Relaxed crystal structures

TiP2O6F2 (P-3m1), relaxed in vdW-DF3-opt2:
{"group": "P-3m1", "cell": {"a": 5.264, "c": 5.89}, "sites": [["Ti", "1a", 0, 0, 0], ["P", "2d", "1/3", "2/3", 0.258], ["O", "6i", 0.1727, 0.8273, 0.1906], ["F", "2d", "1/3", "2/3", 0.523]]}

TiOF2 (P4/mmm), relaxed in vdW-DF3-opt2:
{"group": "P4/mmm", "cell": {"a": 3.913, "c": 3.676}, "sites": [["Ti", "1a", 0, 0, 0], ["O", "1b", 0, 0, 0.5], ["F", "2f", 0, 0.5, 0]]}

TiO2 (I41/amd), relaxed in vdW-DF3-opt2:
{"group": "I4_1/amd", "origin": 1, "cell": {"a": 3.789, "c": 9.555}, "sites": [["Ti", "4a", 0, 0, 0], ["O", "8e", 0, 0, 0.2082]]}

Ti2O3F2 (Cmmm), relaxed in vdW-DF3-opt2:
{"group": "Cmmm", "cell": {"a": 12.337, "b": 3.697, "c": 3.928}, "sites": [["Ti", "4g", 0.1467, 0, 0], ["O", "2a", 0, 0, 0], ["O", "4g", 0.3186, 0, 0], ["F", "4h", 0.1512, 0, 0.5]]}

Ti3O5F2 (I-4m2), relaxed in vdW-DF3-opt2:
{"group": "I-4m2", "cell": {"a": 3.83, "c": 16.797}, "sites": [["Ti", "2a", 0, 0, 0], ["Ti", "4f", 0, 0.5, 0.1417], ["O", "4f", 0, 0.5, 0.0212], ["O", "4e", 0, 0, 0.1195], ["O", "2c", 0, 0.5, 0.25], ["F", "4e", 0.5, 0.5, 0.1399]]}

Ti2O3F2 (Cm), relaxed in vdW-DF3-opt2:
{"group": "Cm", "cell": {"a": 12.479, "b": 3.805, "c": 3.857, "beta": 90.02}, "sites": [["Ti", "2a", 0.852, 0, 0], ["Ti", "2a", 0.1672, 0, 0.0733], ["F", "2a", 0.0107, 0, 1.0075], ["O", "2a", 0.7041, 0, 1.0105], ["O", "2a", 0.3358, 0, 0.0195], ["O", "2a", 0.1605, 0, 0.5124], ["F", "2a", 0.8701, 0, 0.5067]]}

TiO2 (P42/mnm), relaxed in vdW-DF3-opt2:
{"group": "P4_2/mnm", "cell": {"a": 4.608, "c": 2.953}, "sites": [["Ti", "2a", 0, 0, 0], ["O", "4f", 0.3043, 0.3043, 0]]}

TiO2 (C2/m), relaxed in vdW-DF3-opt2:
{"group": "C2/m", "cell": {"a": 12.205, "b": 3.738, "c": 6.569, "beta": 106.98}, "sites": [["Ti", "4i", 0.1946, 0, 0.2834], ["Ti", "4i", 0.1006, 0, 0.7094], ["O", "4i", 0.1332, 0, 0.0037], ["O", "4i", 0.264, 0, 0.6521], ["O", "4i", 0.0584, 0, 0.3703], ["O", "4i", 0.3619, 0, 0.2949]]}
